Relaxed structures from a DFT study of the reaction N-H* + SiH3(NMe2) → N-SiH3* + HNMe2 (first ligand exchange) on β-Si3N4(0001) with 6.0 NH2 and 6.0 NH per nm²

They can include metastable forms, forms that only their symmetry keeps from distorting, and reference structures, such as a clean host or a free molecule. Many lattices were held, and may come from another functional. Learned potentials proposed many of the starting structures, and made any amorphous part.

A slab (2 C, 54 H, 70 N and 46 Si atoms), relaxed in r2SCAN+rVV10 with the first 60 atoms held:
172
Lattice="13.1581 0 0 -6.5791 11.3953 0 0 0 25" pbc="T T F"
H 10.907 0.976 6
H 6.859 1.361 6
H 1.971 1.461 6
H 4.328 4.775 6
H 0.28 5.159 6
H 8.55 5.26 6
H -2.251 8.573 6
H 6.859 8.958 6
H 1.971 9.058 6
H 4.546 1.866 6.36
H -0.657 2.727 6.36
H 9.268 3.005 6.359
H -2.033 5.664 6.36
H 5.922 6.525 6.36
H 2.69 6.803 6.359
H 4.546 9.463 6.36
H -0.657 10.323 6.36
H -3.89 10.602 6.359
N 8.772 0 7.197
Si 10.487 0.212 7.197
Si 7.731 1.378 7.197
Si 1.52 2.207 7.197
N -0.203 2.392 7.197
N 4.609 2.426 7.197
N 8.752 2.779 7.197
N 2.193 3.798 7.197
Si 3.908 4.011 7.197
Si 1.152 5.177 7.197
Si 8.099 6.006 7.197
N -1.97 6.225 7.197
N 6.376 6.19 7.197
N 2.173 6.577 7.197
N -4.386 7.597 7.197
Si -2.672 7.809 7.197
Si 7.731 8.975 7.197
Si 1.52 9.804 7.197
N -0.203 9.989 7.197
N 4.609 10.023 7.197
N -4.406 10.375 7.197
N 4.386 0 8.649
N 10.985 1.02 8.649
N 1.97 1.372 8.649
N 6.782 1.406 8.649
Si 5.059 1.591 8.649
Si -1.152 2.42 8.649
Si 9.251 3.586 8.649
N -2.193 3.798 8.649
N 4.406 4.818 8.649
N 0.203 5.205 8.649
N 8.549 5.171 8.649
Si -1.52 5.39 8.649
Si 5.427 6.218 8.649
Si 2.672 7.384 8.649
N 4.386 7.597 8.649
N -2.173 8.617 8.649
N 1.97 8.969 8.649
N 6.782 9.003 8.649
Si 5.059 9.188 8.649
Si -1.152 10.017 8.649
Si -3.908 11.183 8.649
N 8.772 0 10.131
Si 10.493 0.2 10.101
Si 7.738 1.39 10.102
Si 1.505 2.207 10.102
N -0.219 2.391 10.095
N 4.618 2.414 10.095
N 8.759 2.792 10.094
N 2.193 3.798 10.132
Si 3.914 3.999 10.102
Si 1.159 5.189 10.102
Si 8.085 6.007 10.102
N -1.963 6.211 10.095
N 6.36 6.19 10.095
N 2.181 6.59 10.094
N -4.386 7.597 10.133
Si -2.665 7.797 10.102
Si 7.738 8.988 10.102
Si 1.506 9.805 10.101
N -0.219 9.989 10.094
N 4.619 10.01 10.095
N -4.399 10.389 10.094
N 4.387 0.001 11.646
N 10.992 1.001 11.554
N 1.951 1.375 11.556
N 6.795 1.419 11.556
Si 5.076 1.588 11.556
Si -1.163 2.407 11.556
Si 9.245 3.6 11.556
N 10.964 3.797 11.647
N 4.412 4.802 11.557
N 0.215 5.216 11.555
N 8.531 5.174 11.556
Si -1.505 5.383 11.555
Si 5.416 6.208 11.556
Si 2.667 7.402 11.555
N 4.386 7.599 11.648
N -2.167 8.6 11.556
N 1.952 8.974 11.554
N 6.795 9.018 11.557
Si 5.075 9.186 11.557
Si -1.162 10.006 11.555
Si -3.91 11.198 11.555
N -0.157 2.42 12.937
N 4.562 2.453 12.937
N 8.751 2.725 12.937
N -2.016 6.248 12.938
N 6.422 6.222 12.938
N 2.176 6.518 12.932
N -0.157 10.017 12.936
N 4.564 10.051 12.941
N -4.398 10.319 12.938
Si 10.475 0.229 13.017
Si 7.723 1.361 13.019
Si 1.537 2.208 13.018
Si 3.897 4.026 13.018
Si 1.145 5.16 13.016
Si 8.117 6.007 13.019
Si -2.678 7.822 13.018
Si 7.728 8.958 13.016
Si 1.537 9.805 13.02
N 8.772 0 13.182
N 2.193 3.797 13.184
N -4.383 7.596 13.184
H 4.141 1.819 13.618
H 9.514 2.675 13.614
H -0.495 3.103 13.617
H -2.438 5.615 13.619
H 2.931 6.477 13.618
H 6.086 6.904 13.619
H 4.121 9.415 13.609
H -3.634 10.264 13.613
H -0.494 10.699 13.617
N 10.907 1.143 14.415
N 6.721 1.288 14.425
N 2.102 1.372 14.422
N 4.339 4.929 14.427
N 0.145 5.093 14.425
N 8.677 5.172 14.425
N -2.237 8.724 14.425
N 6.72 8.898 14.423
N 2.1 8.963 14.41
H 1.802 0.413 14.54
H 5.323 5.134 14.545
H 1.776 8.015 14.54
H 6.051 9.651 14.522
H 11.882 1.359 14.574
H 6.052 2.032 14.566
H 8.37 4.217 14.55
H -0.524 5.84 14.558
H -1.256 8.938 14.551
H 10.422 0.893 15.265
H 7.208 1.052 15.28
H 2.025 1.897 15.283
H 3.93 4.577 15.283
H 0.641 4.878 15.28
H 8.604 5.703 15.283
H -2.66 8.394 15.283
H 7.226 8.735 15.284
H 2.133 9.486 15.281
H 4.433 8.897 16.218
H 4.7 10.593 16.647
H 2.432 7.759 16.942
C 4.302 9.642 17.012
H 9.397 0.962 17.171
N 2.888 9.769 17.333
C 2.297 8.503 17.738
H 1.225 8.621 17.914
H 4.902 9.326 17.881
H 0.787 11.196 17.858
Si 2.265 11.237 17.973
H 2.757 8.099 18.654
H 9.181 0.11 19.403

A slab (47 H, 69 N and 46 Si atoms), relaxed in r2SCAN+rVV10 with the first 60 atoms held:
162
Lattice="13.1581 0 0 -6.5791 11.3953 0 0 0 25" pbc="T T F"
H 10.907 0.976 6
H 6.859 1.361 6
H 1.971 1.461 6
H 4.328 4.775 6
H 0.28 5.159 6
H 8.55 5.26 6
H -2.251 8.573 6
H 6.859 8.958 6
H 1.971 9.058 6
H 4.546 1.866 6.36
H -0.657 2.727 6.36
H 9.269 3.005 6.359
H -2.033 5.664 6.36
H 5.922 6.525 6.36
H 2.689 6.803 6.359
H 4.546 9.463 6.36
H -0.657 10.323 6.36
H -3.89 10.602 6.359
N 8.772 0 7.197
Si 10.487 0.212 7.197
Si 7.731 1.379 7.197
Si 1.52 2.207 7.197
N -0.203 2.392 7.197
N 4.609 2.426 7.197
N 8.752 2.779 7.197
N 2.193 3.798 7.197
Si 3.908 4.011 7.197
Si 1.152 5.177 7.197
Si 8.099 6.006 7.197
N -1.97 6.225 7.197
N 6.376 6.191 7.197
N 2.173 6.577 7.197
N -4.386 7.597 7.197
Si -2.672 7.809 7.197
Si 7.731 8.975 7.197
Si 1.52 9.804 7.197
N -0.203 9.989 7.197
N 4.609 10.023 7.197
N -4.406 10.375 7.197
N 4.386 0 8.649
N 10.985 1.02 8.649
N 1.97 1.372 8.649
N 6.783 1.406 8.649
Si 5.059 1.591 8.649
Si -1.152 2.42 8.649
Si 9.251 3.586 8.649
N -2.193 3.799 8.649
N 4.406 4.818 8.649
N 0.203 5.205 8.649
N 8.549 5.171 8.649
Si -1.52 5.389 8.649
Si 5.427 6.218 8.649
Si 2.672 7.384 8.649
N 4.386 7.597 8.649
N -2.173 8.617 8.649
N 1.97 8.969 8.649
N 6.782 9.003 8.649
Si 5.059 9.188 8.649
Si -1.152 10.017 8.649
Si -3.908 11.183 8.649
Si 10.493 0.2 10.102
Si 7.738 1.39 10.103
Si 1.505 2.208 10.101
N -0.219 2.391 10.094
N 4.619 2.414 10.094
N 8.76 2.791 10.094
N 2.193 3.799 10.132
Si 3.914 3.998 10.101
Si 1.159 5.189 10.102
Si 8.086 6.006 10.102
N -1.962 6.212 10.094
N 6.361 6.19 10.094
N 2.182 6.59 10.094
N -4.386 7.597 10.132
Si -2.665 7.797 10.102
Si 7.739 8.987 10.101
Si 1.505 9.804 10.102
N -0.219 9.988 10.093
N 4.618 10.01 10.094
N -4.399 10.39 10.094
N 2.193 11.394 10.136
N 4.384 0.002 11.642
N 10.99 1.001 11.556
N 1.95 1.376 11.555
N 6.797 1.419 11.557
Si 5.078 1.587 11.556
Si -1.164 2.408 11.556
Si 9.245 3.6 11.556
N -2.194 3.798 11.645
N 4.412 4.802 11.555
N 0.215 5.222 11.556
N 8.531 5.174 11.556
Si -1.506 5.386 11.555
Si 5.418 6.206 11.555
Si 2.67 7.4 11.554
N 4.388 7.598 11.649
N -2.168 8.6 11.555
N 1.948 8.97 11.558
N 6.796 9.017 11.555
Si 5.078 9.185 11.553
Si -1.167 10.008 11.552
Si -3.913 11.2 11.555
N -0.156 2.426 12.935
N 4.563 2.452 12.937
N 8.754 2.722 12.936
N 6.424 6.22 12.936
N -2.019 6.251 12.936
N 2.19 6.514 12.939
N -0.161 10.028 12.93
N 4.562 10.054 12.933
N -4.403 10.323 12.937
Si 10.478 0.233 13.023
Si 7.721 1.364 13.026
Si 1.538 2.209 13.018
Si 3.899 4.022 13.016
Si 1.145 5.158 13.017
Si 8.119 6.007 13.019
Si -2.681 7.825 13.019
Si 7.725 8.961 13.019
Si 1.529 9.812 13.016
N 2.195 3.798 13.181
N -4.386 7.598 13.183
N 2.194 11.393 13.197
H 4.147 1.818 13.621
H 9.512 2.676 13.62
H -0.495 3.107 13.616
H -2.439 5.618 13.618
H 2.976 6.413 13.586
H 6.085 6.902 13.617
H 4.207 9.413 13.639
H -3.643 10.274 13.618
H -0.501 10.704 13.616
H 1.823 7.936 14.333
N 10.921 1.146 14.418
N 6.719 1.291 14.425
N 2.1 1.376 14.423
N 4.337 4.935 14.418
N 0.143 5.098 14.422
N 8.68 5.174 14.423
N -2.236 8.728 14.422
N 1.984 8.937 14.431
N 6.72 8.893 14.426
H 1.794 0.421 14.55
H 11.902 1.361 14.536
H 5.318 5.143 14.548
H -0.529 5.844 14.545
H 6.053 2.035 14.577
H 8.374 4.219 14.557
H -1.255 8.938 14.552
H 6.081 9.661 14.582
H 10.505 0.822 15.281
H 7.183 1.01 15.278
H 2.031 1.905 15.282
H 3.909 4.615 15.277
H 0.638 4.901 15.282
H 8.624 5.705 15.282
H -2.662 8.409 15.282
H 7.215 8.655 15.276
Si 2.346 9.523 15.993
H 3.752 10.004 16.126
H 1.487 10.667 16.407
H 2.159 8.424 16.975

A slab (47 H, 69 N and 46 Si atoms), relaxed in r2SCAN+rVV10 with the first 60 atoms held:
162
Lattice="13.1581 0 0 -6.5791 11.3953 0 0 0 25" pbc="T T F"
H 10.907 0.976 6
H 6.859 1.361 6
H 1.971 1.461 6
H 4.328 4.775 6
H 0.28 5.159 6
H 8.55 5.26 6
H -2.251 8.573 6
H 6.859 8.958 6
H 1.971 9.058 6
H 4.546 1.866 6.36
H -0.657 2.727 6.36
H 9.269 3.005 6.359
H -2.033 5.664 6.36
H 5.922 6.525 6.36
H 2.689 6.803 6.359
H 4.546 9.463 6.36
H -0.657 10.323 6.36
H -3.89 10.602 6.359
N 8.772 0 7.197
Si 10.487 0.212 7.197
Si 7.731 1.379 7.197
Si 1.52 2.207 7.197
N -0.203 2.392 7.197
N 4.609 2.426 7.197
N 8.752 2.779 7.197
N 2.193 3.798 7.197
Si 3.908 4.011 7.197
Si 1.152 5.177 7.197
Si 8.099 6.006 7.197
N -1.97 6.225 7.197
N 6.376 6.191 7.197
N 2.173 6.577 7.197
N -4.386 7.597 7.197
Si -2.672 7.809 7.197
Si 7.731 8.975 7.197
Si 1.52 9.804 7.197
N -0.203 9.989 7.197
N 4.609 10.023 7.197
N -4.406 10.375 7.197
N 4.386 0 8.649
N 10.985 1.02 8.649
N 1.97 1.372 8.649
N 6.783 1.406 8.649
Si 5.059 1.591 8.649
Si -1.152 2.42 8.649
Si 9.251 3.586 8.649
N -2.193 3.799 8.649
N 4.406 4.818 8.649
N 0.203 5.205 8.649
N 8.549 5.171 8.649
Si -1.52 5.389 8.649
Si 5.427 6.218 8.649
Si 2.672 7.384 8.649
N 4.386 7.597 8.649
N -2.173 8.617 8.649
N 1.97 8.969 8.649
N 6.782 9.003 8.649
Si 5.059 9.188 8.649
Si -1.152 10.017 8.649
Si -3.908 11.183 8.649
Si 10.493 0.201 10.102
Si 7.738 1.39 10.103
Si 1.505 2.208 10.102
N -0.219 2.391 10.094
N 4.62 2.414 10.095
N 8.759 2.792 10.094
N 2.193 3.799 10.132
Si 3.915 3.998 10.101
Si 1.159 5.189 10.102
Si 8.086 6.006 10.102
N -1.962 6.212 10.094
N 6.361 6.19 10.093
N 2.182 6.59 10.094
N -4.385 7.597 10.132
Si -2.664 7.798 10.102
Si 7.739 8.987 10.101
Si 1.505 9.803 10.102
N -0.219 9.989 10.093
N 4.617 10.01 10.094
N -4.399 10.39 10.094
N 2.193 11.393 10.136
N 4.384 0.002 11.643
N 10.991 1.002 11.556
N 1.95 1.377 11.556
N 6.798 1.418 11.558
Si 5.078 1.587 11.556
Si -1.163 2.409 11.556
Si 9.245 3.601 11.556
N -2.194 3.798 11.646
N 4.412 4.801 11.555
N 0.215 5.222 11.557
N 8.531 5.175 11.556
Si -1.506 5.386 11.555
Si 5.419 6.206 11.555
Si 2.671 7.4 11.552
N 4.389 7.598 11.647
N -2.169 8.601 11.555
N 1.948 8.969 11.557
N 6.796 9.018 11.555
Si 5.078 9.185 11.552
Si -1.167 10.008 11.552
Si -3.913 11.2 11.556
N -0.155 2.429 12.934
N 4.568 2.452 12.938
N 8.753 2.723 12.937
N 6.424 6.221 12.936
N -2.02 6.251 12.935
N 2.194 6.513 12.938
N -0.161 10.027 12.931
N 4.559 10.052 12.932
N -4.404 10.323 12.938
Si 10.477 0.233 13.022
Si 7.721 1.364 13.027
Si 1.538 2.21 13.019
Si 3.901 4.021 13.017
Si 1.146 5.158 13.017
Si 8.119 6.008 13.019
Si -2.681 7.826 13.02
Si 7.724 8.962 13.019
Si 1.528 9.811 13.015
N 2.196 3.799 13.181
N -4.386 7.599 13.184
N 2.194 11.392 13.198
H 4.16 1.819 13.627
H 9.509 2.679 13.622
H -0.495 3.106 13.618
H -2.437 5.618 13.62
H 2.986 6.403 13.579
H 6.084 6.901 13.617
H 4.192 9.411 13.63
H -3.643 10.274 13.618
H -0.504 10.7 13.618
H 1.838 7.925 14.303
N 10.925 1.146 14.416
N 6.723 1.288 14.429
N 2.098 1.377 14.425
N 4.336 4.936 14.418
N 0.145 5.106 14.423
N 8.679 5.175 14.424
N -2.237 8.729 14.423
N 1.989 8.927 14.422
N 6.717 8.895 14.424
H 11.907 1.362 14.525
H -0.526 5.854 14.536
H 1.79 0.423 14.554
H 6.068 2.039 14.597
H 8.373 4.221 14.559
H 5.316 5.145 14.553
H -1.258 8.939 14.558
H 6.072 9.66 14.571
H 10.524 0.809 15.281
H 7.192 0.993 15.276
H 2.031 1.909 15.282
H 3.901 4.623 15.277
H 0.646 4.93 15.285
H 8.627 5.708 15.282
H -2.673 8.422 15.282
H 7.21 8.669 15.278
Si 2.376 9.484 15.987
H 3.753 10.05 16.076
H 1.466 10.558 16.478
H 2.304 8.342 16.934

A slab (47 H, 69 N and 46 Si atoms), relaxed in r2SCAN+rVV10 with the first 60 atoms held:
162
Lattice="13.1581 0 0 -6.5791 11.3953 0 0 0 25" pbc="T T F"
H 10.907 0.976 6
H 6.859 1.361 6
H 1.971 1.461 6
H 4.328 4.775 6
H 0.28 5.159 6
H 8.55 5.26 6
H -2.251 8.573 6
H 6.859 8.958 6
H 1.971 9.058 6
H 4.546 1.866 6.36
H -0.657 2.727 6.36
H 9.268 3.005 6.359
H -2.033 5.664 6.36
H 5.922 6.525 6.36
H 2.69 6.803 6.359
H 4.546 9.463 6.36
H -0.657 10.323 6.36
H -3.89 10.602 6.359
N 8.772 0 7.197
Si 10.487 0.212 7.197
Si 7.731 1.378 7.197
Si 1.52 2.207 7.197
N -0.203 2.392 7.197
N 4.609 2.426 7.197
N 8.752 2.779 7.197
N 2.193 3.798 7.197
Si 3.908 4.011 7.197
Si 1.152 5.177 7.197
Si 8.099 6.006 7.197
N -1.97 6.225 7.197
N 6.376 6.19 7.197
N 2.173 6.577 7.197
N -4.386 7.597 7.197
Si -2.672 7.809 7.197
Si 7.731 8.975 7.197
Si 1.52 9.804 7.197
N -0.203 9.989 7.197
N 4.609 10.023 7.197
N -4.406 10.375 7.197
N 4.386 0 8.649
N 10.985 1.02 8.649
N 1.97 1.372 8.649
N 6.782 1.406 8.649
Si 5.059 1.591 8.649
Si -1.152 2.42 8.649
Si 9.251 3.586 8.649
N -2.193 3.798 8.649
N 4.406 4.818 8.649
N 0.203 5.205 8.649
N 8.549 5.171 8.649
Si -1.52 5.39 8.649
Si 5.427 6.218 8.649
Si 2.672 7.384 8.649
N 4.386 7.597 8.649
N -2.173 8.617 8.649
N 1.97 8.969 8.649
N 6.782 9.003 8.649
Si 5.059 9.188 8.649
Si -1.152 10.017 8.649
Si -3.908 11.183 8.649
Si 10.493 0.201 10.102
Si 7.738 1.39 10.103
Si 1.505 2.208 10.102
N -0.22 2.391 10.094
N 4.619 2.414 10.095
N 8.76 2.791 10.094
N 2.193 3.798 10.132
Si 3.914 3.998 10.102
Si 1.159 5.189 10.102
Si 8.086 6.006 10.102
N -1.962 6.212 10.094
N 6.361 6.19 10.094
N 2.182 6.59 10.094
N -4.386 7.597 10.133
Si -2.665 7.798 10.102
Si 7.739 8.987 10.102
Si 1.504 9.804 10.102
N -0.219 9.988 10.093
N 4.617 10.01 10.095
N -4.4 10.39 10.094
N 2.193 11.394 10.136
N 4.384 0.002 11.643
N 10.99 1.002 11.556
N 1.95 1.377 11.556
N 6.797 1.418 11.558
Si 5.078 1.587 11.556
Si -1.164 2.409 11.556
Si 9.245 3.6 11.556
N -2.194 3.798 11.646
N 4.411 4.802 11.555
N 0.216 5.222 11.556
N 8.531 5.174 11.556
Si -1.506 5.386 11.556
Si 5.419 6.206 11.555
Si 2.671 7.399 11.554
N 4.388 7.598 11.649
N -2.168 8.6 11.556
N 1.949 8.97 11.558
N 6.796 9.017 11.556
Si 5.077 9.185 11.554
Si -1.167 10.008 11.553
Si -3.913 11.2 11.556
N -0.155 2.427 12.935
N 4.563 2.452 12.936
N 8.754 2.722 12.936
N 6.424 6.22 12.936
N -2.019 6.251 12.936
N 2.19 6.515 12.94
N -0.161 10.027 12.93
N 4.561 10.053 12.934
N -4.404 10.323 12.938
Si 10.477 0.233 13.023
Si 7.721 1.364 13.027
Si 1.538 2.21 13.019
Si 3.9 4.022 13.016
Si 1.145 5.158 13.017
Si 8.118 6.007 13.02
Si -2.681 7.825 13.02
Si 7.724 8.961 13.02
Si 1.529 9.811 13.015
N 2.195 3.799 13.181
N -4.386 7.598 13.184
N 2.194 11.393 13.199
H 4.149 1.818 13.621
H 9.511 2.677 13.621
H -0.494 3.109 13.616
H -2.437 5.618 13.619
H 2.977 6.414 13.586
H 6.084 6.9 13.617
H 4.201 9.413 13.638
H -3.644 10.275 13.618
H -0.502 10.703 13.616
H 1.826 7.936 14.336
N 10.922 1.147 14.417
N 6.719 1.293 14.426
N 2.099 1.377 14.424
N 4.338 4.933 14.419
N 0.145 5.099 14.423
N 8.679 5.174 14.424
N -2.237 8.727 14.424
N 1.989 8.938 14.43
N 6.72 8.893 14.426
H 11.904 1.363 14.531
H 1.792 0.423 14.554
H 6.055 2.039 14.581
H 8.372 4.22 14.561
H 5.319 5.138 14.552
H -0.525 5.846 14.55
H -1.257 8.934 14.56
H 6.081 9.661 14.584
H 10.514 0.816 15.281
H 7.18 1.005 15.278
H 2.034 1.909 15.282
H 3.905 4.616 15.277
H 0.64 4.896 15.282
H 8.629 5.708 15.282
H -2.672 8.413 15.281
H 7.213 8.651 15.276
Si 2.304 9.538 15.996
H 3.679 10.098 16.139
H 1.377 10.628 16.414
H 2.173 8.427 16.973

A slab (47 H, 69 N and 46 Si atoms), relaxed in r2SCAN+rVV10 with the first 60 atoms held:
162
Lattice="13.1581 0 0 -6.5791 11.3953 0 0 0 25" pbc="T T F"
H 10.907 0.976 6
H 6.859 1.361 6
H 1.971 1.461 6
H 4.328 4.775 6
H 0.28 5.159 6
H 8.55 5.26 6
H -2.251 8.573 6
H 6.859 8.958 6
H 1.971 9.058 6
H 4.546 1.866 6.36
H -0.657 2.727 6.36
H 9.269 3.005 6.359
H -2.033 5.664 6.36
H 5.922 6.525 6.36
H 2.689 6.803 6.359
H 4.546 9.463 6.36
H -0.657 10.323 6.36
H -3.89 10.602 6.359
N 8.772 0 7.197
Si 10.487 0.212 7.197
Si 7.731 1.379 7.197
Si 1.52 2.207 7.197
N -0.203 2.392 7.197
N 4.609 2.426 7.197
N 8.752 2.779 7.197
N 2.193 3.798 7.197
Si 3.908 4.011 7.197
Si 1.152 5.177 7.197
Si 8.099 6.006 7.197
N -1.97 6.225 7.197
N 6.376 6.191 7.197
N 2.173 6.577 7.197
N -4.386 7.597 7.197
Si -2.672 7.809 7.197
Si 7.731 8.975 7.197
Si 1.52 9.804 7.197
N -0.203 9.989 7.197
N 4.609 10.023 7.197
N -4.406 10.375 7.197
N 4.386 0 8.649
N 10.985 1.02 8.649
N 1.97 1.372 8.649
N 6.783 1.406 8.649
Si 5.059 1.591 8.649
Si -1.152 2.42 8.649
Si 9.251 3.586 8.649
N -2.193 3.799 8.649
N 4.406 4.818 8.649
N 0.203 5.205 8.649
N 8.549 5.171 8.649
Si -1.52 5.389 8.649
Si 5.427 6.218 8.649
Si 2.672 7.384 8.649
N 4.386 7.597 8.649
N -2.173 8.617 8.649
N 1.97 8.969 8.649
N 6.782 9.003 8.649
Si 5.059 9.188 8.649
Si -1.152 10.017 8.649
Si -3.908 11.183 8.649
Si 10.493 0.201 10.102
Si 7.738 1.39 10.103
Si 1.505 2.208 10.101
N -0.219 2.391 10.094
N 4.619 2.414 10.095
N 8.76 2.792 10.094
N 2.193 3.799 10.132
Si 3.915 3.998 10.101
Si 1.159 5.189 10.101
Si 8.086 6.006 10.102
N -1.962 6.212 10.094
N 6.361 6.19 10.093
N 2.182 6.59 10.093
N -4.386 7.597 10.132
Si -2.664 7.797 10.102
Si 7.739 8.987 10.101
Si 1.504 9.804 10.101
N -0.219 9.989 10.093
N 4.617 10.01 10.094
N -4.399 10.39 10.094
N 2.193 11.394 10.135
N 4.384 0.002 11.643
N 10.991 1.001 11.556
N 1.951 1.376 11.555
N 6.797 1.419 11.558
Si 5.078 1.587 11.556
Si -1.163 2.409 11.555
Si 9.245 3.6 11.556
N -2.194 3.798 11.645
N 4.412 4.802 11.555
N 0.216 5.222 11.556
N 8.531 5.174 11.556
Si -1.506 5.386 11.555
Si 5.419 6.206 11.555
Si 2.671 7.4 11.552
N 4.389 7.598 11.647
N -2.168 8.6 11.555
N 1.948 8.969 11.557
N 6.796 9.018 11.555
Si 5.078 9.185 11.553
Si -1.166 10.008 11.552
Si -3.913 11.2 11.555
N -0.155 2.428 12.934
N 4.565 2.452 12.938
N 8.755 2.722 12.937
N 6.423 6.221 12.936
N -2.019 6.251 12.935
N 2.192 6.513 12.938
N -0.16 10.028 12.93
N 4.561 10.052 12.933
N -4.403 10.322 12.937
Si 10.478 0.233 13.023
Si 7.721 1.364 13.027
Si 1.538 2.21 13.018
Si 3.9 4.023 13.017
Si 1.145 5.158 13.017
Si 8.118 6.007 13.019
Si -2.681 7.825 13.019
Si 7.725 8.961 13.019
Si 1.529 9.811 13.015
N 2.196 3.798 13.181
N -4.386 7.598 13.183
N 2.195 11.392 13.198
H 4.15 1.819 13.623
H 9.511 2.677 13.621
H -0.494 3.108 13.616
H -2.436 5.618 13.62
H 2.981 6.409 13.582
H 6.085 6.901 13.617
H 4.195 9.411 13.633
H -3.642 10.272 13.617
H -0.501 10.705 13.615
H 1.832 7.928 14.312
N 10.925 1.147 14.416
N 6.721 1.289 14.427
N 2.099 1.376 14.423
N 4.334 4.938 14.418
N 0.145 5.102 14.422
N 8.678 5.174 14.424
N -2.237 8.729 14.422
N 1.99 8.929 14.423
N 6.719 8.894 14.425
H 11.906 1.362 14.528
H -0.521 5.853 14.548
H -1.257 8.944 14.55
H 1.793 0.421 14.55
H 6.057 2.033 14.586
H 8.372 4.22 14.558
H 5.315 5.146 14.552
H 6.077 9.662 14.573
H 10.521 0.812 15.281
H 7.184 0.998 15.277
H 2.033 1.906 15.282
H 3.901 4.622 15.276
H 0.641 4.902 15.281
H 8.622 5.707 15.282
H -2.661 8.413 15.284
H 7.218 8.671 15.276
Si 2.35 9.494 15.992
H 3.728 10.055 16.104
H 1.435 10.573 16.463
H 2.256 8.357 16.943
